Relaxed crystal structures

Sc2TiSnO6 (P63/mcm), relaxed in r2SCAN+rVV10:
{"group": "P6_3/mcm", "cell": {"a": 5.321, "c": 11.995}, "sites": [["Sc", "4d", "1/3", "2/3", 0], ["Ti", "2b", 0, 0, 0], ["Sn", "2a", 0, 0, 0.25], ["O", "12k", 0.3111, 0, 0.0878]]}

Sc2TiSnO6 (R-3), relaxed in r2SCAN+rVV10:
{"group": "R-3", "cell": {"a": 5.231, "c": 34.489}, "sites": [["Sc", "6c", 0, 0, 0.3225], ["Sc", "6c", 0, 0, 0.0638], ["Ti", "6c", 0, 0, 0.4084], ["Sn", "6c", 0, 0, 0.2016], ["O", "18f", 0.6328, 0.6769, 0.0341], ["O", "18f", 0.6565, 0.9851, 0.0987]]}

Sc2TiSnO6 (Ibca), relaxed in r2SCAN+rVV10:
{"group": "Ibca", "cell": {"a": 10.195, "b": 10.101, "c": 9.666}, "sites": [["Ti", "8b", 0.25, 0.25, 0.25], ["Sn", "8c", 0.9672, 0, 0.25], ["Sc", "8d", 0.25, 0.9539, 0], ["Sc", "8e", 0, 0.25, 0.9632], ["O", "16f", 0.3787, 0.1773, 0.3833], ["O", "16f", 0.3683, 0.3708, 0.1536], ["O", "16f", 0.1635, 0.3838, 0.3895]]}

Sc2TiSnO6 (P-3), relaxed in r2SCAN+rVV10:
{"group": "P-3", "cell": {"a": 5.23, "c": 11.532}, "sites": [["Sc", "2d", "1/3", "2/3", 0.9677], ["Sc", "2c", 0, 0, 0.1902], ["Ti", "2d", "1/3", "2/3", 0.2249], ["Sn", "2d", "1/3", "2/3", 0.6064], ["O", "6g", 0.6325, 0.6765, 0.1019], ["O", "6g", 0.6575, 0.9857, 0.295]]}

Sc2TiSnO6 (P-3), relaxed in r2SCAN+rVV10:
{"group": "P-3", "cell": {"a": 5.22, "c": 23.024}, "sites": [["Sc", "2d", "1/3", "2/3", 0.9864], ["Sc", "2d", "1/3", "2/3", 0.1187], ["Sc", "2c", 0, 0, 0.0896], ["Ti", "2c", 0, 0, 0.2177], ["Sc", "2d", "1/3", "2/3", 0.7999], ["Sn", "2d", "1/3", "2/3", 0.3021], ["Sn", "2c", 0, 0, 0.4081], ["Ti", "2d", "1/3", "2/3", 0.4956], ["O", "6g", 0.6315, 0.6658, 0.0522], ["O", "6g", 0.9926, 0.6998, 0.1559], ["O", "6g", 0.6822, 0.6757, 0.2529], ["O", "6g", 0.356, -0.001, 0.4549]]}

Sc2TiSnO6 (P21/m), relaxed in r2SCAN+rVV10:
{"group": "P2_1/m", "cell": {"a": 4.029, "b": 3.279, "c": 20.401, "beta": 90.45}, "sites": [["Sc", "2e", 0.2431, 0.25, 0.324], ["Sc", "2e", 0.2511, 0.25, 0.0469], ["Ti", "2e", 0.4529, 0.25, 0.8142], ["Sn", "2e", 0.2525, 0.25, 0.5706], ["O", "2e", 0.7137, 0.25, 0.8868], ["O", "2e", 0.7159, 0.25, 0.7432], ["O", "2e", 0.7545, 0.25, 0.1871], ["O", "2e", 0.7456, 0.25, 0.3562], ["O", "2e", 0.7524, 0.25, 0.021], ["O", "2e", 0.7549, 0.25, 0.6121]]}

Sc2TiO5 (Pmmn), relaxed in r2SCAN+rVV10:
{"group": "Pmmn", "origin": 2, "cell": {"a": 3.266, "b": 15.192, "c": 3.983}, "sites": [["Sc", "4e", 0.25, 0.5639, 0.2493], ["Ti", "2a", 0.25, 0.25, 0.454], ["O", "2b", 0.25, 0.75, 0.7564], ["O", "4e", 0.25, 0.1532, 0.7177], ["O", "4e", 0.25, 0.5277, 0.7513]]}

Sc2TiSnO6 (P-31c), relaxed in r2SCAN+rVV10:
{"group": "P-31c", "cell": {"a": 5.228, "c": 27.362}, "sites": [["Sc", "4f", "1/3", "2/3", 0.9864], ["Sc", "4e", 0, 0, 0.0804], ["Ti", "4f", "1/3", "2/3", 0.0948], ["Sn", "4f", "2/3", "1/3", 0.166], ["O", "12i", 0.6327, 0.6765, 0.043], ["O", "12i", 0.657, 0.9849, 0.1246]]}

Sc2TiSnO6 (P-3c1), relaxed in r2SCAN+rVV10:
{"group": "P-3c1", "cell": {"a": 5.23, "c": 23.035}, "sites": [["Sc", "4d", "1/3", "2/3", 0.9838], ["Sc", "4c", 0, 0, 0.0952], ["Ti", "4d", "1/3", "2/3", 0.1126], ["Sn", "4d", "1/3", "2/3", 0.303], ["O", "12g", 0.6324, 0.6765, 0.051], ["O", "12g", 0.6576, 0.9857, 0.1477]]}

Sc2TiSnO6 (P-1), relaxed in r2SCAN+rVV10:
{"group": "P-1", "cell": {"a": 5.11, "b": 5.414, "c": 17.837, "alpha": 87.43, "beta": 89.75, "gamma": 89.86}, "sites": [["Sc", "2i", 0.007, 0.1507, 0.2805], ["Sc", "2i", 0.0351, 0.2823, 0.8285], ["Sc", "2i", 0.4747, 0.7812, 0.8294], ["Sc", "2i", 0.4877, 0.6856, 0.0624], ["Ti", "2i", 0.0076, 0.1784, 0.0638], ["Ti", "2i", 0.4899, 0.6459, 0.2786], ["Sn", "2i", 0.0079, 0.2514, 0.5839], ["Sn", "2i", 0.4974, 0.746, 0.5843], ["O", "2i", 0.1355, 0.8911, 0.6118], ["O", "2i", 0.1338, 0.8327, 0.0364], ["O", "2i", 0.1458, 0.0795, 0.1686], ["O", "2i", 0.1655, 0.7879, 0.305], ["O", "2i", 0.1903, 0.5566, 0.9021], ["O", "2i", 0.21, 0.5605, 0.7603], ["O", "2i", 0.2952, 0.0408, 0.8973], ["O", "2i", 0.3141, 0.0784, 0.7557], ["O", "2i", 0.3359, 0.3218, 0.044], ["O", "2i", 0.3484, 0.5847, 0.174], ["O", "2i", 0.3555, 0.3006, 0.3047], ["O", "2i", 0.3672, 0.3855, 0.6204]]}
